Relaxed structures from a DFT study of these cases:
- the reaction Hf(OtBu)4 → Hf(OtBu)3* + OtBu* (Hf(OtBu)4 = tetrakis(tert-butoxo)hafnium) on amorphous Al2O3 with 7.2 OH per nm²
- the reaction O-H* + Hf(OtBu)4 → O-Hf(OtBu)3* + tBuOH (Hf(OtBu)4 = tetrakis(tert-butoxo)hafnium) on amorphous Al2O3 with 7.2 OH per nm²
- tetrakis(tert-butoxo)hafnium adsorbed on amorphous Al2O3 with 7.2 OH per nm²

They can include metastable forms and reference structures, such as a clean host or a free molecule. Learned potentials proposed many of the starting structures, and made any amorphous part.

A slab (Al72C16H64HfO126), relaxed in r2SCAN+rVV10 with the first 104 atoms held:
279
Lattice="14.9465 0 0 -0.4733 14.8365 0 0 0 35" pbc="T T F"
H 10.179 3.767 6
H 2.469 11.185 6
H 1.038 0.044 6.198
H 8.275 7.462 6.198
H 3.041 3.541 6.731
H 10.277 10.959 6.731
O 0.355 0.411 6.761
O 10.582 3.503 6.828
O 7.592 7.829 6.761
O 2.872 10.921 6.828
H 12.92 3.476 7.071
H 5.21 10.894 7.071
O 3.419 3.941 7.52
O 10.655 11.36 7.52
H 5.532 0.909 7.611
H 12.769 8.327 7.611
O 12.959 4.206 7.703
H 6.51 6.627 7.696
O 5.249 11.624 7.703
H 13.746 14.045 7.696
O 0.908 3.279 7.923
O 9.609 5.759 7.856
O 8.144 10.697 7.923
O 1.899 13.177 7.856
O 2.869 1.349 8.008
O 5.553 1.782 8.013
O 10.106 8.767 8.008
O 12.79 9.2 8.013
O 9.796 0.95 8.106
Al 0.861 1.464 8.097
Al 9.611 2.621 8.104
O 7.967 3.343 8.13
Al 11.228 4.802 8.081
O 2.086 8.368 8.106
Al 8.097 8.882 8.097
Al 1.901 10.039 8.104
O 0.257 10.761 8.13
Al 3.518 12.22 8.081
O 6.422 5.827 8.281
O 13.659 13.245 8.281
Al 8.092 5.105 8.485
Al 0.382 12.523 8.485
Al 4.02 2.601 8.626
O 11.853 6.381 8.639
Al 11.257 10.019 8.626
O 4.143 13.8 8.639
O 14.058 1.818 8.656
O 6.348 9.236 8.656
Al 2.06 4.405 8.78
Al 10.14 7.227 8.85
Al 9.296 11.824 8.78
Al 2.43 14.646 8.85
Al 14.329 3.702 8.858
Al 6.62 11.12 8.858
O 3.364 5.818 9.201
O 10.6 13.236 9.201
Al 6.812 2.434 9.336
O 10.482 3.667 9.326
Al 14.048 9.853 9.336
O 2.772 11.086 9.326
Al 10.332 0.011 9.432
O 1.192 0.202 9.424
Al 2.622 7.429 9.432
O 8.428 7.62 9.424
O 5.396 3.583 9.509
O 0.506 5.039 9.528
Al 5.085 5.312 9.5
O 12.633 11.001 9.509
O 7.743 12.458 9.528
Al 12.322 12.73 9.5
O 2.82 3.28 9.972
O 10.057 10.698 9.972
Al 12.64 7.015 10.114
Al 4.93 14.433 10.114
O 6.635 0.832 10.174
Al 13.199 1.684 10.16
O 8.344 5.219 10.245
O 13.872 8.251 10.174
Al 5.489 9.102 10.16
O 0.634 12.638 10.245
O 11.574 0.961 10.329
O 3.864 8.38 10.329
O 13.266 3.426 10.36
O 5.556 10.844 10.36
O 3.74 0.205 10.503
O 10.977 7.623 10.503
O 8.234 2.634 10.619
O 0.524 10.052 10.619
Al 7.493 6.852 10.739
O 1.411 7.275 10.674
Al -0.216 14.27 10.739
O 8.648 14.694 10.674
Al 9.451 3.925 10.782
Al 1.741 11.344 10.782
O 5.783 6.028 10.955
O 13.02 13.446 10.955
O 13.334 5.786 11.122
O 5.624 13.205 11.122
Al 0.322 5.853 11.183
Al 7.559 13.271 11.183
O 14.385 0.993 11.252
O 6.675 8.411 11.252
Al 7.978 1.094 11.604
Al 0.268 8.512 11.604
Al 2.662 3.547 11.642
Al 9.886 10.981 11.646
Al 12.511 4.329 11.701
Al 4.806 11.743 11.709
O 2.998 11.895 11.935
O 10.706 4.46 11.957
Al 2.939 0.404 12.088
Al 11.051 0.92 12.081
Al 10.18 7.836 12.089
Al 3.345 8.326 12.075
O 1.123 4.373 12.187
O 8.629 6.928 12.204
O 8.353 11.805 12.22
O 0.896 14.385 12.216
O 4.004 4.332 12.496
O 11.25 11.755 12.499
O 9.553 1.705 12.563
O 2.83 2.094 12.577
O 0.138 6.919 12.619
O 1.843 9.117 12.56
O 4.649 9.437 12.648
O 10.067 9.528 12.586
O 7.385 14.333 12.625
O 12.366 2.038 12.671
Al 5.186 5.741 12.686
Al 12.426 13.179 12.681
O 6.619 1.688 12.752
O 13.911 9.113 12.804
Al 13.963 1.232 12.901
Al 6.236 8.653 12.905
O 3.722 6.906 13.057
O 10.965 14.334 13.054
O 11.396 7.215 13.172
O 3.626 14.592 13.234
O 6.649 4.754 13.314
O 13.905 12.2 13.311
O 12.697 4.528 13.513
O 6.236 7.055 13.528
O 5.018 11.9 13.487
O 13.471 14.477 13.527
Al 7.822 6.274 13.695
Al 0.138 13.716 13.729
Al 5.422 0.768 13.779
Al 6.644 3.095 13.824
Al 10.831 4.842 13.815
Al 12.668 8.207 13.797
Al 13.846 10.557 13.784
Al 3.201 12.333 13.805
Al 0.678 3.842 13.864
Al 7.858 11.3 13.908
O 14.485 2.507 13.97
Al 3.672 3.427 14.04
O 6.776 9.915 13.988
Al 10.879 10.842 14.038
Al 9.484 2.039 14.309
O 9.105 5.145 14.339
Al 0.351 6.87 14.321
Al 1.839 9.47 14.292
Al 7.55 14.281 14.33
Al 4.848 10.266 14.42
O 1.507 12.731 14.358
O 5.059 2.446 14.5
Al 12.561 2.784 14.463
O 10.798 3.163 14.545
O 12.304 9.888 14.493
O 3.086 10.622 14.523
H 8.683 4.238 14.654
O 8.074 2.907 14.796
O 2.051 3.135 14.773
O 0.102 5.201 14.799
O 0.402 10.432 14.76
O 9.262 10.558 14.782
H 0.822 11.365 14.804
O 9.503 0.313 14.854
O 3.971 5.079 14.901
Al 3.532 6.986 14.93
O 13.638 7.225 14.928
O 8.579 7.455 14.888
O 1.795 7.76 14.851
O 11.184 12.494 14.907
O 7.322 12.632 14.92
Al 10.737 14.391 14.919
O 5.932 14.705 14.938
O 1.185 0.068 15.044
Al 13.162 5.439 15.089
O 4.596 8.54 15.134
O 12.306 1.089 15.176
O 11.385 5.763 15.328
O 3.747 13.127 15.397
Al 8.723 9.058 15.605
Al 5.53 12.996 15.598
Al 1.528 1.677 15.672
Al 2.178 13.945 15.684
O 13.112 3.797 15.945
H 4.071 5.021 15.868
Al 9.867 6.539 15.853
H 11.206 12.449 15.88
H 4.994 8.442 16.008
O 5.274 11.127 16.038
H 12.538 0.989 16.108
O 3.073 0.886 16.226
H 13.93 3.435 16.346
O 10.246 8.328 16.341
H 6.046 10.706 16.481
H 3.842 1.181 16.718
O 3.625 6.665 16.675
H 0.319 9.02 16.692
O 7.503 9.535 16.741
O 10.842 14.11 16.694
H 7.844 0.478 16.788
O 0.421 2.306 16.855
H 10.762 8.611 17.096
O 9.191 5.898 17.294
H 3.421 7.358 17.303
O 2.03 13.151 17.255
H 8.049 13.754 17.334
H 10.168 14.495 17.254
H 5.687 1.128 17.363
O 5.475 13.276 17.403
H 9.291 4.974 17.515
H 1.446 7.932 17.522
H 7.391 9.006 17.533
H -0.015 11.351 17.465
H 0.183 1.792 17.626
C 7.492 14.644 17.636
C 0.685 8.7 17.664
O 2.425 10.383 17.854
H 1.41 13.386 17.943
Hf 3.76 11.832 18.035
H -0.153 8.252 18.205
C 6.148 14.243 18.238
C 5.729 0.641 18.344
H 8.552 0.34 18.39
H 5.834 8.208 18.439
C 1.231 9.886 18.453
C 0.164 10.982 18.477
H 4.726 0.353 18.663
H 14.173 10.595 18.882
O 5.096 10.734 18.921
H 6.13 1.366 19.056
H 7.604 10.213 19.064
H 0.485 11.814 19.104
H 4.269 8.286 19.243
H 2.565 0.276 19.355
C 5.342 8.413 19.393
H 7.179 12.819 19.458
C 6.429 13.599 19.589
O 3.195 12.727 19.666
H 0.746 13.991 19.686
H 2.212 8.563 19.856
C 1.54 9.423 19.874
C 5.62 9.837 19.875
C 7.126 10.075 20.034
H 5.538 13.144 20.01
H 5.684 7.67 20.116
C 1.613 14.499 20.12
H 6.814 14.342 20.291
H 0.625 9.128 20.395
H 2.016 10.225 20.433
H 7.594 9.234 20.55
H 7.309 10.975 20.623
C 2.604 13.487 20.708
H 4.694 0.103 20.852
H 1.707 0.323 20.903
H 3.892 9.822 21.188
C 4.951 10.069 21.229
H 1.052 12.037 21.177
H 5.053 11.118 21.512
C 3.684 14.238 21.488
C 1.871 12.558 21.673
H 4.403 13.536 21.913
H 5.422 9.453 21.999
H 2.561 11.816 22.079
H 3.228 14.797 22.307
H 1.455 13.132 22.503

A slab (Al72C16H64HfO126), relaxed in r2SCAN+rVV10 with the first 104 atoms held:
279
Lattice="14.9465 0 0 -0.4733 14.8365 0 0 0 35" pbc="T T F"
H 10.179 3.767 6
H 2.469 11.185 6
H 1.038 0.044 6.198
H 8.275 7.462 6.198
H 3.041 3.541 6.731
H 10.277 10.959 6.731
O 0.355 0.411 6.761
O 10.582 3.503 6.828
O 7.592 7.829 6.761
O 2.872 10.921 6.828
H 12.92 3.476 7.071
H 5.21 10.894 7.071
O 3.419 3.941 7.52
O 10.655 11.36 7.52
H 5.532 0.909 7.611
H 12.769 8.327 7.611
O 12.959 4.206 7.703
H 6.51 6.627 7.696
O 5.249 11.624 7.703
H 13.746 14.045 7.696
O 0.908 3.279 7.923
O 9.609 5.759 7.856
O 8.144 10.697 7.923
O 1.899 13.177 7.856
O 2.869 1.349 8.008
O 5.553 1.782 8.013
O 10.106 8.767 8.008
O 12.79 9.2 8.013
O 9.796 0.95 8.106
Al 0.861 1.464 8.097
Al 9.611 2.621 8.104
O 7.967 3.343 8.13
Al 11.228 4.802 8.081
O 2.086 8.368 8.106
Al 8.097 8.882 8.097
Al 1.901 10.039 8.104
O 0.257 10.761 8.13
Al 3.518 12.22 8.081
O 6.422 5.827 8.281
O 13.659 13.245 8.281
Al 8.092 5.105 8.485
Al 0.382 12.523 8.485
Al 4.02 2.601 8.626
O 11.853 6.381 8.639
Al 11.257 10.019 8.626
O 4.143 13.8 8.639
O 14.058 1.818 8.656
O 6.348 9.236 8.656
Al 2.06 4.405 8.78
Al 10.14 7.227 8.85
Al 9.296 11.824 8.78
Al 2.43 14.646 8.85
Al 14.329 3.702 8.858
Al 6.62 11.12 8.858
O 3.364 5.818 9.201
O 10.6 13.236 9.201
Al 6.812 2.434 9.336
O 10.482 3.667 9.326
Al 14.048 9.853 9.336
O 2.772 11.086 9.326
Al 10.332 0.011 9.432
O 1.192 0.202 9.424
Al 2.622 7.429 9.432
O 8.428 7.62 9.424
O 5.396 3.583 9.509
O 0.506 5.039 9.528
Al 5.085 5.312 9.5
O 12.633 11.001 9.509
O 7.743 12.458 9.528
Al 12.322 12.73 9.5
O 2.82 3.28 9.972
O 10.057 10.698 9.972
Al 12.64 7.015 10.114
Al 4.93 14.433 10.114
O 6.635 0.832 10.174
Al 13.199 1.684 10.16
O 8.344 5.219 10.245
O 13.872 8.251 10.174
Al 5.489 9.102 10.16
O 0.634 12.638 10.245
O 11.574 0.961 10.329
O 3.864 8.38 10.329
O 13.266 3.426 10.36
O 5.556 10.844 10.36
O 3.74 0.205 10.503
O 10.977 7.623 10.503
O 8.234 2.634 10.619
O 0.524 10.052 10.619
Al 7.493 6.852 10.739
O 1.411 7.275 10.674
Al -0.216 14.27 10.739
O 8.648 14.694 10.674
Al 9.451 3.925 10.782
Al 1.741 11.344 10.782
O 5.783 6.028 10.955
O 13.02 13.446 10.955
O 13.334 5.786 11.122
O 5.624 13.205 11.122
Al 0.322 5.853 11.183
Al 7.559 13.271 11.183
O 14.385 0.993 11.252
O 6.675 8.411 11.252
Al 7.978 1.094 11.604
Al 0.268 8.512 11.604
Al 2.655 3.534 11.643
Al 9.895 10.985 11.647
Al 12.51 4.33 11.698
Al 4.792 11.754 11.703
O 2.987 11.911 11.939
O 10.705 4.458 11.957
Al 2.943 0.388 12.094
Al 11.05 0.917 12.082
Al 10.18 7.842 12.09
Al 3.346 8.329 12.073
O 1.116 4.377 12.174
O 8.626 6.934 12.204
O 8.368 11.81 12.217
O 0.9 14.368 12.215
O 3.99 4.337 12.49
O 11.262 11.754 12.505
O 9.553 1.705 12.563
O 2.829 2.078 12.578
O 0.135 6.922 12.616
O 1.846 9.12 12.561
O 10.072 9.534 12.591
O 7.39 14.329 12.622
O 12.367 2.033 12.674
Al 5.178 5.741 12.692
O 4.655 9.427 12.66
Al 12.429 13.182 12.681
O 6.621 1.656 12.77
O 13.923 9.118 12.821
Al 13.968 1.236 12.901
Al 6.25 8.647 12.9
O 3.704 6.911 13.062
O 10.957 14.332 13.057
O 11.397 7.225 13.173
O 6.657 4.753 13.29
O 13.924 12.203 13.326
O 3.608 14.56 13.273
O 12.697 4.527 13.509
O 6.225 7.053 13.536
O 5.015 11.924 13.475
O 13.464 14.476 13.517
Al 7.819 6.271 13.691
Al 0.137 13.725 13.733
Al 5.41 0.758 13.84
Al 6.648 3.092 13.8
Al 0.666 3.869 13.849
Al 10.827 4.83 13.814
Al 12.66 8.22 13.805
Al 13.859 10.561 13.802
Al 3.236 12.393 13.843
Al 7.872 11.303 13.902
O 14.489 2.521 13.959
Al 3.687 3.445 14.041
O 6.804 9.911 13.95
Al 10.883 10.848 14.045
Al 9.481 2.041 14.307
O 9.104 5.147 14.342
Al 0.331 6.893 14.318
Al 1.858 9.486 14.286
Al 7.539 14.286 14.325
Al 4.867 10.28 14.394
O 1.526 12.772 14.429
O 5.072 2.466 14.476
Al 12.562 2.781 14.461
O 10.799 3.158 14.546
O 12.311 9.901 14.502
O 3.098 10.657 14.51
H 8.671 4.224 14.649
O 2.055 3.205 14.75
O 8.079 2.932 14.782
O 0.096 5.221 14.8
O 0.416 10.436 14.791
O 9.27 10.557 14.8
H 0.827 11.365 14.834
O 9.492 0.321 14.861
O 4.055 5.113 14.879
Al 3.523 7.004 14.926
O 13.623 7.233 14.936
O 8.571 7.452 14.885
O 1.767 7.78 14.873
O 11.183 12.499 14.914
O 7.367 12.642 14.918
Al 10.728 14.393 14.919
O 1.155 0.119 14.994
O 5.939 14.685 14.978
Al 13.155 5.441 15.084
O 12.308 1.085 15.179
O 4.552 8.551 15.158
O 11.382 5.75 15.323
O 3.767 13.182 15.51
Al 1.549 1.715 15.621
Al 8.749 9.045 15.609
Al 2.189 14.061 15.642
Al 5.555 12.959 15.68
H 4.284 5.057 15.821
Al 9.857 6.517 15.836
O 13.119 3.796 15.941
O 5.434 11.11 15.932
H 11.193 12.454 15.888
O 3.142 0.968 16.041
H 12.51 0.996 16.119
H 4.647 8.583 16.121
H 13.945 3.436 16.33
O 10.281 8.302 16.31
H 6.211 10.664 16.33
O 3.594 6.8 16.706
H 2.889 10.495 16.739
O 10.817 14.12 16.699
H 3.756 1.053 16.838
O 0.453 2.334 16.826
O 7.569 9.492 16.8
H 8.423 0.001 16.958
H 4.157 3.195 16.966
H 10.775 8.566 17.087
H 8.161 12.328 17.071
H 2.861 6.39 17.164
H 10.125 14.49 17.246
H 5.859 2.912 17.343
O 9.177 5.898 17.287
H 7.275 8.799 17.395
H 2.275 8.977 17.436
O 1.92 13.641 17.432
H 0.159 1.74 17.518
H 9.261 4.973 17.51
O 5.655 13.321 17.523
C 2.38 10.054 17.595
H 1.539 12.771 17.601
H 1.374 10.483 17.671
C 4.887 3.156 17.777
C 7.941 0.049 17.934
H 7.166 0.813 17.889
H 5.122 10.03 18.013
C 7.843 12.401 18.11
O 4.507 0.812 18.168
H 4.943 4.145 18.238
C 6.864 13.543 18.32
H 7.4 11.449 18.402
H 2.353 2.422 18.456
Hf 3.762 13.639 18.544
H 8.695 0.348 18.669
H 4.399 8.562 18.714
H 8.733 12.57 18.722
C 4.471 2.102 18.803
C 4.527 9.641 18.838
C 3.176 10.352 18.86
O 3.41 11.749 18.894
C 3.052 2.378 19.294
H 6.468 1.962 19.636
H 3.004 3.334 19.82
H 5.066 9.829 19.77
C 6.427 13.553 19.779
H 2.739 1.585 19.973
C 5.445 2.131 19.977
H 2.222 8.819 20.033
H 5.912 12.62 20.029
H 5.786 14.407 20.012
C 2.375 9.9 20.079
H 1.394 10.377 20.098
H 7.293 13.631 20.438
O 3.359 14.151 20.366
H 5.41 3.106 20.467
H 5.177 1.367 20.704
H 1.496 12.362 20.849
H 2.895 10.13 21.009
H 0.847 13.981 21.155
H 3.97 11.867 21.508
C 1.51 13.203 21.54
C 2.928 13.751 21.66
H 2.758 0.92 22.174
C 3.889 12.699 22.207
H 4.881 13.133 22.346
H 1.13 12.87 22.508
C 3.41 0.14 22.57
H 4.419 0.546 22.66
H 3.544 12.318 23.17
H 2.587 14.709 23.569

A slab (Al72C16H64HfO126), relaxed in r2SCAN+rVV10 with the first 104 atoms held:
279
Lattice="14.9465 0 0 -0.4733 14.8365 0 0 0 35" pbc="T T F"
H 10.179 3.767 6
H 2.469 11.185 6
H 1.038 0.044 6.198
H 8.275 7.462 6.198
H 3.041 3.541 6.731
H 10.277 10.959 6.731
O 0.355 0.411 6.761
O 10.582 3.503 6.828
O 7.592 7.829 6.761
O 2.872 10.921 6.828
H 12.92 3.476 7.071
H 5.21 10.894 7.071
O 3.419 3.941 7.52
O 10.655 11.36 7.52
H 5.532 0.909 7.611
H 12.769 8.327 7.611
O 12.959 4.206 7.703
H 6.51 6.627 7.696
O 5.249 11.624 7.703
H 13.746 14.045 7.696
O 0.908 3.279 7.923
O 9.609 5.759 7.856
O 8.144 10.697 7.923
O 1.899 13.177 7.856
O 2.869 1.349 8.008
O 5.553 1.782 8.013
O 10.106 8.767 8.008
O 12.79 9.2 8.013
O 9.796 0.95 8.106
Al 0.861 1.464 8.097
Al 9.611 2.621 8.104
O 7.967 3.343 8.13
Al 11.228 4.802 8.081
O 2.086 8.368 8.106
Al 8.097 8.882 8.097
Al 1.901 10.039 8.104
O 0.257 10.761 8.13
Al 3.518 12.22 8.081
O 6.422 5.827 8.281
O 13.659 13.245 8.281
Al 8.092 5.105 8.485
Al 0.382 12.523 8.485
Al 4.02 2.601 8.626
O 11.853 6.381 8.639
Al 11.257 10.019 8.626
O 4.143 13.8 8.639
O 14.058 1.818 8.656
O 6.348 9.236 8.656
Al 2.06 4.405 8.78
Al 10.14 7.227 8.85
Al 9.296 11.824 8.78
Al 2.43 14.646 8.85
Al 14.329 3.702 8.858
Al 6.62 11.12 8.858
O 3.364 5.818 9.201
O 10.6 13.236 9.201
Al 6.812 2.434 9.336
O 10.482 3.667 9.326
Al 14.048 9.853 9.336
O 2.772 11.086 9.326
Al 10.332 0.011 9.432
O 1.192 0.202 9.424
Al 2.622 7.429 9.432
O 8.428 7.62 9.424
O 5.396 3.583 9.509
O 0.506 5.039 9.528
Al 5.085 5.312 9.5
O 12.633 11.001 9.509
O 7.743 12.458 9.528
Al 12.322 12.73 9.5
O 2.82 3.28 9.972
O 10.057 10.698 9.972
Al 12.64 7.015 10.114
Al 4.93 14.433 10.114
O 6.635 0.832 10.174
Al 13.199 1.684 10.16
O 8.344 5.219 10.245
O 13.872 8.251 10.174
Al 5.489 9.102 10.16
O 0.634 12.638 10.245
O 11.574 0.961 10.329
O 3.864 8.38 10.329
O 13.266 3.426 10.36
O 5.556 10.844 10.36
O 3.74 0.205 10.503
O 10.977 7.623 10.503
O 8.234 2.634 10.619
O 0.524 10.052 10.619
Al 7.493 6.852 10.739
O 1.411 7.275 10.674
Al -0.216 14.27 10.739
O 8.648 14.694 10.674
Al 9.451 3.925 10.782
Al 1.741 11.344 10.782
O 5.783 6.028 10.955
O 13.02 13.446 10.955
O 13.334 5.786 11.122
O 5.624 13.205 11.122
Al 0.322 5.853 11.183
Al 7.559 13.271 11.183
O 14.385 0.993 11.252
O 6.675 8.411 11.252
Al 7.978 1.094 11.604
Al 0.268 8.512 11.604
Al 2.659 3.563 11.643
Al 9.908 10.976 11.643
Al 12.514 4.329 11.705
Al 4.798 11.752 11.701
O 10.707 4.459 11.957
O 2.992 11.862 11.961
Al 2.938 0.426 12.089
Al 11.051 0.913 12.086
Al 10.181 7.834 12.091
Al 3.345 8.328 12.082
O 1.118 4.383 12.19
O 8.622 6.939 12.209
O 8.372 11.792 12.192
O 0.912 14.362 12.193
O 4 4.349 12.505
O 11.259 11.75 12.508
O 9.555 1.709 12.559
O 2.807 2.113 12.574
O 0.142 6.921 12.619
O 1.842 9.115 12.572
O 10.064 9.524 12.582
O 7.382 14.335 12.612
O 12.366 2.018 12.683
Al 5.189 5.75 12.691
O 4.653 9.438 12.68
Al 12.429 13.177 12.687
O 6.657 1.693 12.785
O 13.915 9.108 12.813
Al 13.973 1.23 12.903
Al 6.255 8.653 12.898
O 3.712 6.916 13.075
O 10.948 14.325 13.067
O 11.391 7.209 13.178
O 3.661 14.653 13.2
O 6.661 4.776 13.304
O 13.905 12.187 13.302
O 12.701 4.524 13.516
O 6.231 7.066 13.536
O 4.995 11.921 13.504
O 13.47 14.47 13.523
Al 7.827 6.29 13.708
Al 0.143 13.722 13.712
Al 5.423 0.807 13.811
Al 6.656 3.124 13.824
Al 10.841 4.842 13.819
Al 12.665 8.198 13.807
Al 13.848 10.551 13.799
Al 3.104 12.259 13.83
Al 0.682 3.831 13.87
Al 7.924 11.254 13.869
O 14.475 2.511 13.966
O 6.788 9.917 13.963
Al 3.675 3.443 14.054
Al 10.905 10.85 14.052
Al 9.48 2.063 14.301
Al 0.331 6.858 14.32
Al 1.811 9.447 14.303
Al 7.57 14.298 14.314
O 9.119 5.17 14.351
O 1.451 12.684 14.386
O 5.079 2.484 14.49
Al 12.566 2.762 14.475
O 10.807 3.161 14.545
O 12.31 9.877 14.502
Al 4.859 10.2 14.462
O 3.088 10.576 14.56
H 8.681 4.241 14.664
O 8.092 2.967 14.793
O 2.061 3.154 14.783
O 0.102 5.192 14.805
O 0.389 10.41 14.803
O 9.296 10.54 14.795
H 0.793 11.36 14.822
O 7.352 12.62 14.794
O 1.266 0.13 14.888
O 9.475 0.351 14.856
O 3.995 5.099 14.919
Al 3.505 6.972 14.944
O 13.63 7.21 14.935
O 8.57 7.47 14.916
O 1.76 7.755 14.89
O 11.218 12.493 14.92
Al 10.705 14.387 14.932
O 5.924 14.635 14.916
Al 13.165 5.415 15.104
Al 5.469 12.846 15.083
O 12.293 1.06 15.212
O 4.586 8.506 15.195
O 11.394 5.746 15.341
O 3.726 13.151 15.324
Al 1.574 1.671 15.69
Al 8.775 9.054 15.661
Al 2.192 14.009 15.665
H 4.048 5.034 15.89
Al 9.861 6.507 15.85
O 5.423 11.194 15.94
H 11.189 12.431 15.892
O 13.121 3.77 15.953
H 12.569 0.983 16.135
H 4.756 8.453 16.145
O 3.109 0.895 16.244
H 6.226 10.805 16.346
H 13.922 3.389 16.375
O 10.287 8.292 16.354
O 3.549 6.713 16.714
O 10.604 14.051 16.681
O 7.6 9.613 16.809
O 0.419 2.213 16.861
H 13.783 14.084 16.883
H 10.798 8.541 17.124
H 3.47 0.883 17.18
H 9.948 14.533 17.183
H 6.011 0.952 17.323
O 9.172 5.882 17.291
H 2.805 6.979 17.252
O 1.71 13.386 17.254
H 5.106 2.464 17.431
H 1.813 12.436 17.362
H 9.295 4.97 17.548
H 7.382 9.049 17.553
H 3.296 10.947 17.59
H 0.38 1.693 17.678
H 12.517 13.147 17.699
H 1.659 10.257 17.797
H 14.228 12.643 17.805
C 13.547 13.496 17.775
C 5.709 1.754 18
H 13.317 1.301 18.158
H 3.092 9.32 18.239
C 2.663 10.326 18.231
H 6.605 2.274 18.344
O 3.788 0.483 18.676
H 12.166 0.291 19.045
C 13.189 0.668 19.04
C 13.715 14.35 19.031
O 0.557 0.068 19.061
C 4.926 1.2 19.187
H 5.662 14.254 19.318
Hf 1.867 14.118 19.393
H 3.814 3.024 19.484
H 4.603 11.664 19.606
O 2.001 12.18 19.601
C 2.585 10.898 19.652
H 13.348 1.291 19.922
C 5.789 0.22 19.975
C 4.428 2.337 20.071
H 0.696 9.959 20.108
C 3.988 11.022 20.242
H 4.474 10.047 20.323
H 14.242 12.674 20.299
H 12.511 13.044 20.28
C 13.509 13.486 20.274
H 6.663 0.721 20.397
H 5.265 2.899 20.491
C 1.704 10.011 20.527
H 2.107 8.998 20.595
H 4.739 14.62 20.792
H 3.822 1.94 20.885
H 3.934 11.47 21.236
H 13.628 14.089 21.176
O 2.099 14.559 21.263
H 1.634 10.428 21.533
H 0.516 0.787 22.496
H 1.902 1.874 22.644
H 0.388 13.107 22.667
C 1.943 14.612 22.662
H 4.229 0.928 22.95
H 2.025 12.466 22.865
C 1.476 0.932 22.995
C 1.356 13.285 23.139
H 3.982 14.011 23.055
C 3.31 14.834 23.305
H 1.306 1.005 24.071
H 1.224 13.28 24.223
H 3.696 0.051 24.392
